Relaxed structures from a DFT study of an O vacancy near the interface of amorphous HfO2 on amorphous In3GaZn2O8

They can include metastable forms and reference structures, such as a clean host or a free molecule. Learned potentials proposed many of the starting structures, and made any amorphous part.

A reaction's end (Ga10Hf40In30O159Zn20), relaxed in r2SCAN:
259
Lattice="11 0 0 0 11 0 0 0 26.6804" pbc="T T T"
O 4.326 5.736 0.329
O 5.097 10.99 0.518
O 3.422 8.274 0.695
Ga 0.83 4.109 0.758
O 10.384 5.3 0.927
In 9.626 1.886 0.97
Zn 5.04 1.873 1.079
O 0.35 7.699 1.121
O 7.523 9.646 1.425
O 6.966 5.307 1.463
Zn 6.863 7.438 1.494
O 8.797 7.324 1.643
In 9.679 9.414 1.766
O 0.744 10.156 1.811
In 1.883 0.932 1.892
O 0.589 2.619 1.915
O 1.898 5.083 1.993
In 4.733 9.525 1.959
In 3.623 6.522 2.096
Zn 7.217 0.396 2.226
O 3.559 2.18 2.408
In 8.831 5.228 2.409
O 9.242 0.422 2.476
O 6.414 2.271 2.494
Zn 5.878 4.106 2.458
Ga 0.718 6.476 2.474
O 9.126 3.172 2.797
O 5.332 7.647 2.768
O 3.102 10.469 2.97
Zn 2.999 3.801 3.29
O 2.112 7.361 3.322
O 4.567 5.038 3.462
O 5.772 10.71 3.49
O 10.47 5.931 3.691
In 1.511 9.281 3.661
Zn 4.243 0.898 3.826
O 10.249 9.094 3.872
Zn 7.704 2.408 3.973
In 10.983 3.35 4
O 0.658 1.267 4.279
O 7.852 5.621 4.272
In 9.912 0.124 4.515
In 5.732 6.576 4.671
In 9.203 7.394 4.665
O 1.834 3.965 4.78
O 7.97 0.677 4.948
O 7.244 8.098 4.857
In 6.599 9.949 5.293
O 3.483 1.366 5.486
O 9.772 3.657 5.649
O 7.027 3.087 5.688
O 3.81 6.915 5.678
O 1.815 9.332 5.736
Ga 8.062 4.641 5.875
In 1.519 1.116 6.225
In 2.589 5.265 6.221
O 4.709 9.719 6.3
O 6.282 5.505 6.376
O 10.616 0.026 6.521
Ga 3.314 8.483 6.498
O 9.87 7.93 6.552
Ga 4.24 0.42 6.889
Zn 5.471 3.586 6.876
In 7.605 1.414 6.969
Zn 0.293 9.163 6.967
O 7.413 10.34 7.196
O 5.545 1.572 7.423
O 3.797 4.23 7.508
O 8.791 5.3 7.47
O 0.991 5.526 7.472
In 10.563 3.966 7.665
O 2.719 0.292 7.893
O 0.835 2.238 7.915
Ga 9.126 7.042 7.941
O 9.057 2.318 8.087
Zn 6.337 6.061 8.181
O 2.812 8.095 8.237
In 10.298 0.573 8.561
O 6.312 4.077 8.81
O 7.519 7.549 8.755
O 0.479 9.754 8.852
Zn 1.459 6.72 8.963
In 7.007 9.667 9.092
Zn 2.122 1.925 9.343
O 10.4 7.016 9.283
Zn 5.394 1.296 9.425
In 2.623 9.783 9.511
In 4.293 4.455 9.559
O 4.951 10.362 9.6
O 7.264 1.188 9.703
O 9.035 10.019 9.728
In 8 3.351 9.75
O 10.034 4.229 9.799
O 5.255 6.429 9.834
O 3.969 2.434 9.888
O 2.633 5.641 10.232
Ga 10.499 8.79 10.246
O 10.415 1.19 10.519
O 2.303 0.441 10.734
O 1.338 8.018 10.694
Ga 9.79 5.897 10.773
In 6.999 7.059 11.002
In 3.744 7.187 11.118
In 8.51 0.55 11.248
O 1.64 2.947 11.189
O 7.994 5.251 11.166
O 6.644 9.093 11.179
O 9.155 7.65 11.333
In 10.592 3.021 11.587
O 3.535 9.148 11.617
Ga 5.139 10.119 11.571
Zn 0.752 0.377 11.836
O 8.481 2.681 11.767
In 3.55 1.908 11.93
O 4.05 4.067 12.091
In 2.022 4.777 12.103
O 10.798 9.683 12.066
O 5.426 0.881 12.238
O 10.862 5.234 12.172
O 5.392 6.76 12.55
In 1.35 8.351 12.777
Zn 8.042 4.205 12.897
In 9.13 8.79 13.098
O 8.081 10.705 13.061
O 10.811 1.493 13.154
O 2.584 6.585 13.179
Ga 4.976 5.097 13.264
O 2.605 0.989 13.575
O 5.21 9.848 13.688
O 6.393 4.091 13.801
O 10.715 7.505 13.866
O 1.217 3.915 13.955
Zn 5.867 8.039 13.995
O 7.723 7.709 14.085
Hf 6.363 0.413 14.228
Zn 3.379 10.364 14.337
O 9.198 4.586 14.404
Hf 10.973 5.588 14.359
Zn 9.768 0.697 14.669
Hf 1.171 2.02 14.688
O 2.244 8.77 14.668
O 4.314 5.294 15.004
O 5.205 1.925 15.102
Hf 3.138 6.996 15.344
O 8.08 0.422 15.425
O 0.474 10.933 15.393
Zn 8.289 6.726 15.578
O 10.416 2.41 15.667
O 4.903 7.971 15.692
Hf 5.816 3.897 15.772
O 1.488 5.91 15.807
O 2.457 2.368 16.226
O 10.002 5.96 16.243
O 5.849 10.754 16.185
O 3.111 10.714 16.298
O 7.486 2.808 16.389
Hf 9.257 3.865 16.415
O 6.944 5.459 16.38
Hf 1.363 9.739 16.688
Hf 4.344 1.194 16.852
O 7.657 7.953 17.069
Hf 5.824 8.94 17.215
Hf 7.806 0.924 17.34
O 4.648 3.407 17.347
O 2.485 7.832 17.271
O 10.793 8.295 17.39
O 0.148 4.11 17.578
Hf 0.642 6.423 17.618
O 9.499 10.688 17.712
Hf 2.034 3.311 17.904
O 8.639 4.661 18.206
O 5.954 1.274 18.311
O 9.245 2.083 18.276
Hf 7.084 6.024 18.348
O 5.311 7.402 18.446
Hf 9.052 8.81 18.374
O 4.501 9.925 18.541
O 7.238 10.033 18.544
O 1.301 10.661 18.505
O 3.365 1.874 18.68
O 2.2 5.197 18.68
O 0.895 2.136 19.119
Hf 10.497 0.576 19.27
O 5.998 4.808 19.346
Hf 5.252 2.99 19.426
Hf 10.064 3.692 19.418
Hf 3.622 8.186 19.392
O 10.696 5.902 19.476
O 8.342 7.185 19.503
O 1.518 7.76 19.766
Hf 2.513 0.671 20.106
O 10.017 9.46 20.07
Hf 5.939 10.717 20.067
O 6.846 2.403 20.493
Hf 1.555 5.793 20.577
O 3.642 6.592 20.641
O 4.533 1.043 20.726
O 9.838 1.973 20.739
O 8.737 4.514 20.73
O 2.732 9.717 20.81
O 5.102 9.062 20.925
O 0.645 0.191 21.037
O 0.507 4.021 20.995
O 4.303 3.696 21.104
Hf 9.318 6.356 21.139
Hf 0.731 9.08 21.244
O 7.372 10.65 21.423
O 2.313 1.957 21.698
O 0.137 6.97 21.869
Hf 7.528 3.451 21.971
Hf 0.346 2.214 22.095
O 8.063 7.635 22.087
Hf 4.454 5.495 22.166
O 6.457 5.188 22.351
O 2.286 5.551 22.471
Hf 4.177 2.172 22.631
Hf 3.948 9.14 22.635
Hf 8.291 9.527 22.687
O 2.001 8.502 22.907
O 10.321 9.377 22.919
O 4.178 0.063 23.119
O 8.888 5.414 23.086
O 6.215 2.37 23.243
O 4.905 7.356 23.238
O 8.911 2.649 23.312
O 4.095 4.09 23.581
O 0.617 0.774 23.748
Hf 1.394 6.736 23.732
O 0.453 3.375 23.789
Hf 7.23 6.596 23.771
O 7.321 8.659 24.26
O 8.639 10.958 24.273
O 3.253 1.929 24.507
Hf 9.724 4.251 24.562
Hf 7.523 1.74 24.71
O 3.89 9.227 24.84
Hf 10.536 10.389 24.751
O 6.146 0.213 24.935
O 5.748 5.774 25.006
O 10.918 6.066 24.952
O 2.852 6.309 24.977
Hf 4.135 0.175 25.272
Hf 1.24 1.984 25.298
O 8.081 3.505 25.549
O 8.335 6.175 25.493
Hf 3.928 4.31 25.56
Hf 4.499 7.388 25.625
O 9.387 9.078 26.146
Hf 7.301 9.893 26.063
O 10.863 0.669 26.237
O 10.638 3.165 26.179
O 5.335 3.107 26.316
O 2.183 3.632 26.26
Zn 6.797 4.718 26.327
O 2.474 0.608 26.508
Hf 9.865 7.01 26.489
O 6.083 8.274 26.548
In 1.587 9.113 26.627
O 7.954 0.958 26.652

A reaction's end (Ga10H2Hf40In30O159Zn20), relaxed in HSE06:
261
Lattice="11 0 0 0 11 0 0 0 26.6804" pbc="T T T"
O 4.338 5.797 0.332
O 5.077 0.031 0.554
O 3.441 8.316 0.698
Ga 0.839 4.121 0.773
In 9.647 1.895 0.99
O 10.408 5.319 0.983
Zn 5.038 1.903 1.122
O 0.396 7.699 1.111
O 7.534 9.669 1.437
O 7.011 5.342 1.475
Zn 6.886 7.469 1.501
O 8.833 7.355 1.619
In 9.683 9.446 1.769
O 0.744 10.171 1.816
In 1.902 0.938 1.877
O 0.615 2.618 1.928
O 1.92 5.106 1.988
In 4.734 9.555 1.976
In 3.637 6.561 2.099
Zn 7.216 0.412 2.243
O 3.554 2.186 2.444
Zn 5.908 4.142 2.45
In 8.857 5.254 2.438
O 9.249 0.446 2.491
O 6.44 2.303 2.51
Ga 0.731 6.483 2.479
O 9.162 3.2 2.817
O 5.34 7.68 2.772
O 3.088 10.477 2.972
Zn 3.009 3.841 3.278
O 2.123 7.389 3.305
O 4.587 5.073 3.444
O 5.761 10.73 3.514
O 10.469 6.008 3.701
In 1.506 9.289 3.658
Zn 4.21 0.898 3.859
O 10.245 9.123 3.873
Zn 7.73 2.421 3.984
In 0.003 3.333 4.026
O 0.637 1.281 4.333
O 7.87 5.647 4.285
In 9.91 0.131 4.532
In 5.73 6.593 4.679
In 9.2 7.429 4.675
O 1.836 4.019 4.761
O 7.239 8.116 4.859
O 7.975 0.678 4.959
In 6.59 9.957 5.303
O 3.454 1.343 5.525
O 7.054 3.098 5.702
O 9.795 3.688 5.656
O 3.803 6.916 5.687
O 1.806 9.33 5.727
Ga 8.078 4.656 5.878
In 2.586 5.267 6.234
In 1.508 1.079 6.261
O 4.701 9.722 6.301
O 6.292 5.521 6.367
O 10.606 0.015 6.539
Ga 3.306 8.489 6.497
O 9.868 7.92 6.561
Ga 4.238 0.413 6.918
Zn 5.491 3.598 6.886
In 7.602 1.418 6.969
Zn 0.289 9.161 6.976
O 7.388 10.355 7.203
O 5.546 1.577 7.415
O 3.818 4.262 7.506
O 8.794 5.294 7.479
O 1.004 5.498 7.496
In 10.565 3.955 7.671
O 2.72 0.27 7.92
O 0.832 2.224 7.923
Ga 9.133 7.029 7.949
O 9.06 2.301 8.078
Zn 6.347 6.053 8.183
O 2.788 8.11 8.23
In 10.288 0.57 8.573
O 6.32 4.08 8.822
O 7.524 7.545 8.75
O 0.459 9.756 8.866
Zn 1.466 6.714 8.979
In 7.016 9.648 9.089
O 10.398 7.01 9.293
Zn 5.41 1.312 9.424
Zn 2.123 1.912 9.357
In 4.295 4.458 9.55
In 2.601 9.767 9.531
O 5.004 10.379 9.585
O 7.277 1.249 9.732
O 9.019 10.032 9.737
In 8.01 3.352 9.751
O 10.026 4.22 9.796
O 5.257 6.415 9.844
O 3.974 2.446 9.894
O 2.652 5.645 10.25
Ga 10.487 8.791 10.255
O 10.409 1.184 10.526
O 2.309 0.429 10.747
O 1.322 8.03 10.702
Ga 9.788 5.89 10.775
In 6.995 7.045 10.992
In 3.767 7.166 11.149
O 1.638 2.944 11.185
O 7.999 5.257 11.169
O 6.642 9.065 11.169
In 8.505 0.569 11.253
O 9.151 7.648 11.328
Ga 5.155 10.117 11.545
In 10.601 3.013 11.582
O 3.566 9.133 11.551
Zn 0.744 0.37 11.841
O 8.506 2.694 11.772
In 3.555 1.905 11.925
O 4.04 4.054 12.114
In 2.027 4.763 12.099
O 10.789 9.674 12.076
O 5.419 0.87 12.233
O 10.868 5.222 12.161
O 5.404 6.741 12.56
In 1.318 8.318 12.773
Zn 8.038 4.199 12.904
O 8.067 10.701 13.043
In 9.115 8.788 13.079
O 10.828 1.499 13.163
O 2.592 6.58 13.154
Ga 4.968 5.086 13.277
O 2.627 1.008 13.576
O 5.21 9.85 13.686
O 6.389 4.09 13.809
O 10.697 7.484 13.849
O 1.225 3.914 13.939
Zn 5.867 8.04 13.998
O 7.73 7.756 14.118
Hf 6.367 0.408 14.221
Hf 10.969 5.569 14.345
Zn 3.378 10.368 14.335
O 9.198 4.581 14.413
O 2.244 8.773 14.622
Zn 9.792 0.721 14.703
Hf 1.191 2.021 14.686
O 4.323 5.303 15.015
O 5.228 1.927 15.112
Hf 3.124 7.005 15.33
O 8.083 0.453 15.413
O 0.499 10.95 15.408
Zn 8.298 6.744 15.589
O 10.445 2.438 15.673
O 4.891 7.975 15.699
Hf 5.83 3.908 15.78
O 1.486 5.891 15.78
O 2.472 2.372 16.233
O 10.013 5.962 16.234
O 5.867 10.763 16.195
O 3.132 10.712 16.302
O 7.497 2.823 16.408
Hf 9.269 3.873 16.431
O 6.962 5.465 16.392
Hf 1.382 9.744 16.702
Hf 4.352 1.211 16.851
O 7.653 7.959 17.088
O 2.423 7.828 17.198
Hf 5.819 8.944 17.215
Hf 7.808 0.936 17.335
O 4.665 3.404 17.348
O 10.784 8.304 17.395
O 0.157 4.13 17.59
Hf 0.648 6.431 17.588
O 9.492 10.708 17.716
Hf 2.041 3.328 17.901
O 8.663 4.686 18.219
O 5.959 1.281 18.322
O 9.262 2.102 18.27
Hf 7.103 6.038 18.353
Hf 9.057 8.829 18.382
O 5.325 7.42 18.468
O 7.237 10.044 18.546
O 1.314 10.681 18.508
O 4.51 9.928 18.559
O 3.379 1.904 18.689
O 2.208 5.212 18.676
O 0.912 2.156 19.12
Hf 10.512 0.598 19.263
O 6.017 4.81 19.33
Hf 5.266 3.001 19.436
Hf 10.081 3.71 19.427
O 10.727 5.939 19.484
O 8.358 7.204 19.51
Hf 3.695 8.207 19.491
O 1.592 7.793 19.8
O 10.053 9.487 20.05
Hf 2.522 0.701 20.111
Hf 5.932 10.733 20.054
O 6.859 2.413 20.498
Hf 1.58 5.821 20.574
O 4.541 1.058 20.732
O 9.86 1.995 20.735
O 8.756 4.533 20.748
O 3.677 6.567 20.667
O 5.087 9.064 20.942
O 2.742 9.762 20.863
O 0.665 0.231 21.026
O 0.523 4.043 20.994
O 4.364 3.711 21.143
Hf 9.342 6.377 21.135
Hf 0.75 9.114 21.253
O 7.351 10.656 21.42
O 2.337 1.986 21.703
O 0.158 6.999 21.875
Hf 7.532 3.464 21.974
Hf 0.37 2.233 22.089
O 8.095 7.663 22.092
Hf 4.476 5.509 22.217
O 6.491 5.219 22.38
O 2.298 5.556 22.479
Hf 4.197 2.185 22.65
Hf 3.935 9.166 22.679
Hf 8.287 9.563 22.681
O 10.322 9.524 22.848
O 1.997 8.5 22.936
O 4.205 0.085 23.144
O 8.947 5.452 23.104
O 6.232 2.383 23.257
O 8.907 2.668 23.316
O 4.911 7.391 23.256
O 4.117 4.1 23.616
O 0.652 0.793 23.754
O 0.455 3.364 23.798
Hf 7.275 6.617 23.786
Hf 1.405 6.708 23.756
H 9.954 7.963 23.991
H 9.806 7.234 24.069
O 7.348 8.678 24.268
O 8.646 10.969 24.285
O 3.275 1.942 24.528
Hf 9.74 4.255 24.591
Hf 7.546 1.75 24.717
Hf 10.558 10.433 24.753
O 3.89 9.257 24.854
O 6.164 0.234 24.975
O 5.788 5.818 25.019
O 2.898 6.33 24.965
O 0.04 5.92 25.066
Hf 4.152 0.199 25.299
Hf 1.26 2.012 25.301
O 8.399 6.149 25.501
O 8.088 3.505 25.561
Hf 3.931 4.356 25.589
Hf 4.531 7.427 25.633
Hf 7.348 9.91 26.07
O 10.879 0.695 26.23
O 10.646 3.173 26.209
O 9.417 9.116 26.177
O 2.193 3.652 26.27
Zn 6.821 4.736 26.34
O 5.321 3.182 26.395
O 2.476 0.623 26.513
Hf 9.914 7.017 26.508
O 6.111 8.309 26.549
In 1.599 9.123 26.636
O 7.992 0.971 26.657

A reaction's end (Ga10H2Hf40In30O159Zn20), relaxed in HSE06:
261
Lattice="11 0 0 0 11 0 0 0 26.6804" pbc="T T T"
O 4.327 5.833 0.326
In 1.784 9.385 0.333
O 5.106 0.051 0.556
Ga 0.843 4.111 0.74
O 3.53 8.365 0.738
O 10.504 5.406 0.949
O 0.498 7.777 0.898
In 9.656 1.842 0.955
Zn 5.017 1.911 1.135
O 7.045 5.342 1.429
Zn 6.921 7.432 1.443
O 7.446 9.672 1.472
O 8.891 7.38 1.562
In 9.626 9.432 1.785
O 0.606 2.651 1.936
O 0.71 10.237 1.941
In 1.897 1.013 2.034
O 1.954 5.11 1.95
In 4.869 9.565 2.001
In 3.664 6.584 2.108
Zn 7.216 0.458 2.221
Ga 0.72 6.514 2.306
Zn 5.933 4.161 2.423
In 8.899 5.285 2.38
O 9.239 0.44 2.481
O 3.577 2.209 2.5
O 6.449 2.318 2.506
O 9.171 3.227 2.793
O 5.393 7.663 2.774
O 3.123 10.453 2.962
O 2.084 7.423 3.198
Zn 3.023 3.895 3.277
O 4.618 5.087 3.433
O 10.511 6.05 3.62
O 5.795 10.755 3.557
In 1.535 9.291 3.731
Zn 4.241 0.891 3.88
O 10.252 9.13 3.884
Zn 7.754 2.446 3.974
In 0.01 3.385 4.005
O 0.679 1.295 4.298
O 7.91 5.654 4.258
In 9.939 0.149 4.519
In 5.767 6.604 4.669
In 9.239 7.418 4.669
O 1.851 4.021 4.769
O 7.279 8.122 4.871
O 8.015 0.704 4.962
In 6.636 9.963 5.324
O 3.468 1.328 5.536
O 9.818 3.708 5.646
O 7.07 3.113 5.694
O 3.81 6.924 5.66
O 1.839 9.307 5.769
Ga 8.095 4.67 5.863
In 2.598 5.276 6.237
In 1.527 1.119 6.264
O 4.737 9.716 6.325
O 6.315 5.534 6.356
O 10.649 0.033 6.525
Ga 3.349 8.477 6.529
O 9.894 7.918 6.559
Ga 4.254 0.404 6.937
Zn 5.509 3.605 6.881
In 7.619 1.438 6.965
Zn 0.301 9.168 6.986
O 7.433 10.372 7.211
O 5.563 1.58 7.41
O 3.838 4.275 7.502
O 8.808 5.302 7.47
O 1.017 5.51 7.498
In 10.576 3.968 7.673
O 2.728 0.275 7.927
O 0.849 2.244 7.924
Ga 9.145 7.036 7.946
O 9.082 2.309 8.072
Zn 6.364 6.052 8.18
O 2.823 8.101 8.256
In 10.299 0.573 8.571
O 7.535 7.551 8.743
O 6.335 4.082 8.814
O 0.47 9.758 8.869
Zn 1.473 6.716 8.99
In 7.031 9.653 9.089
O 10.404 7.013 9.295
Zn 5.429 1.324 9.427
Zn 2.131 1.917 9.366
In 2.61 9.772 9.537
In 4.306 4.459 9.551
O 5.025 10.39 9.575
O 7.297 1.257 9.73
O 9.032 10.035 9.738
In 8.023 3.356 9.751
O 10.035 4.226 9.796
O 5.267 6.412 9.839
O 3.985 2.449 9.894
O 2.659 5.643 10.253
Ga 10.493 8.792 10.261
O 10.423 1.186 10.523
O 2.314 0.433 10.749
O 1.322 8.027 10.71
Ga 9.793 5.892 10.78
In 6.999 7.043 10.994
In 3.772 7.166 11.143
O 1.645 2.947 11.186
O 8.003 5.255 11.168
O 6.645 9.061 11.163
In 8.521 0.573 11.256
O 9.154 7.648 11.329
O 3.576 9.135 11.531
Ga 5.164 10.118 11.538
In 10.608 3.014 11.588
Zn 0.753 0.366 11.849
O 8.515 2.696 11.77
In 3.56 1.905 11.929
O 4.041 4.052 12.115
In 2.03 4.765 12.106
O 10.791 9.671 12.084
O 5.422 0.869 12.228
O 10.871 5.221 12.165
O 5.403 6.737 12.555
In 1.307 8.303 12.784
Zn 8.034 4.194 12.905
O 8.061 10.692 13.033
In 9.111 8.784 13.085
O 10.821 1.493 13.161
O 2.593 6.578 13.159
Ga 4.968 5.084 13.278
O 2.619 0.996 13.568
O 5.204 9.845 13.68
O 6.384 4.08 13.806
O 1.221 3.909 13.942
O 10.688 7.473 13.857
Zn 5.863 8.037 13.997
O 7.724 7.738 14.11
Hf 6.36 0.402 14.22
Zn 3.371 10.358 14.334
O 9.191 4.572 14.414
Hf 10.96 5.558 14.359
O 2.235 8.76 14.633
Zn 9.788 0.714 14.709
Hf 1.186 2.013 14.685
O 4.313 5.293 15.012
O 5.21 1.913 15.104
Hf 3.119 6.99 15.339
O 8.073 0.442 15.401
O 0.493 10.937 15.401
Zn 8.284 6.722 15.586
O 10.441 2.428 15.668
O 4.882 7.966 15.691
Hf 5.817 3.89 15.778
O 1.476 5.884 15.796
O 2.461 2.359 16.231
O 10 5.943 16.243
O 5.863 10.756 16.199
O 3.124 10.699 16.297
O 7.479 2.802 16.396
Hf 9.253 3.853 16.435
O 6.947 5.445 16.388
Hf 1.375 9.724 16.691
Hf 4.339 1.202 16.852
O 7.628 7.936 17.08
O 2.432 7.812 17.22
Hf 5.798 8.929 17.219
Hf 7.78 0.913 17.327
O 4.655 3.383 17.345
O 10.778 8.284 17.387
O 0.138 4.11 17.594
Hf 0.638 6.412 17.612
O 9.463 10.684 17.688
Hf 2.017 3.308 17.904
O 9.244 2.08 18.248
O 8.64 4.66 18.216
O 5.938 1.265 18.331
Hf 7.082 6.015 18.353
Hf 9.037 8.807 18.361
O 5.304 7.396 18.462
O 7.212 10.02 18.544
O 1.298 10.662 18.491
O 4.484 9.899 18.558
O 3.361 1.887 18.688
O 2.187 5.182 18.695
O 0.895 2.13 19.116
Hf 10.49 0.567 19.238
O 5.984 4.795 19.324
Hf 5.236 2.988 19.449
Hf 10.056 3.677 19.432
O 10.7 5.897 19.495
O 8.343 7.184 19.506
Hf 3.659 8.165 19.477
O 1.551 7.745 19.79
O 10.036 9.477 20.008
Hf 2.499 0.676 20.101
Hf 5.897 10.703 20.053
O 6.825 2.419 20.513
Hf 1.542 5.779 20.602
O 4.513 1.038 20.733
O 9.835 1.946 20.707
O 8.718 4.5 20.732
O 3.642 6.542 20.682
O 2.712 9.728 20.836
O 5.054 9.034 20.942
O 0.641 0.197 21.007
O 0.485 3.997 21.018
Hf 9.309 6.341 21.135
O 4.322 3.692 21.164
Hf 0.713 9.084 21.231
O 7.315 10.639 21.411
O 2.305 1.939 21.712
O 0.115 6.975 21.879
Hf 7.489 3.473 21.988
Hf 0.325 2.148 22.088
O 8.066 7.62 22.1
Hf 4.412 5.487 22.249
O 6.428 5.211 22.38
O 2.246 5.568 22.511
Hf 4.157 2.151 22.662
Hf 3.888 9.156 22.666
Hf 8.242 9.533 22.672
O 10.248 9.475 22.772
O 1.938 8.533 22.937
O 4.217 0.058 23.14
O 8.881 5.372 23.082
O 6.202 2.364 23.27
O 8.893 2.607 23.27
O 4.838 7.388 23.278
O 0.61 0.691 23.744
O 4.05 4.059 23.651
O 0.424 3.25 23.813
Hf 7.265 6.588 23.783
Hf 1.312 6.742 23.777
O 7.352 8.641 24.281
O 8.647 10.915 24.278
O 3.214 1.841 24.544
Hf 9.723 4.19 24.55
Hf 7.555 1.698 24.675
Hf 10.554 10.232 24.708
H 10.88 8.099 24.779
O 3.85 9.256 24.866
O 6.16 0.198 24.951
O 5.756 5.806 25.002
O 10.993 5.79 24.995
O 2.818 6.374 25.01
Hf 4.16 0.175 25.308
Hf 1.198 1.908 25.291
H 1.336 9.451 25.315
O 8.044 3.487 25.5
O 8.397 6.194 25.47
Hf 3.865 4.384 25.613
Hf 4.516 7.429 25.603
Hf 7.339 9.901 26.073
O 10.867 0.59 26.206
O 10.604 3.134 26.224
O 2.162 3.577 26.25
Zn 6.784 4.702 26.305
Hf 9.97 7.066 26.342
O 9.388 9.184 26.256
O 5.251 3.226 26.443
O 6.108 8.294 26.533
O 2.477 0.529 26.63
O 7.968 0.964 26.647
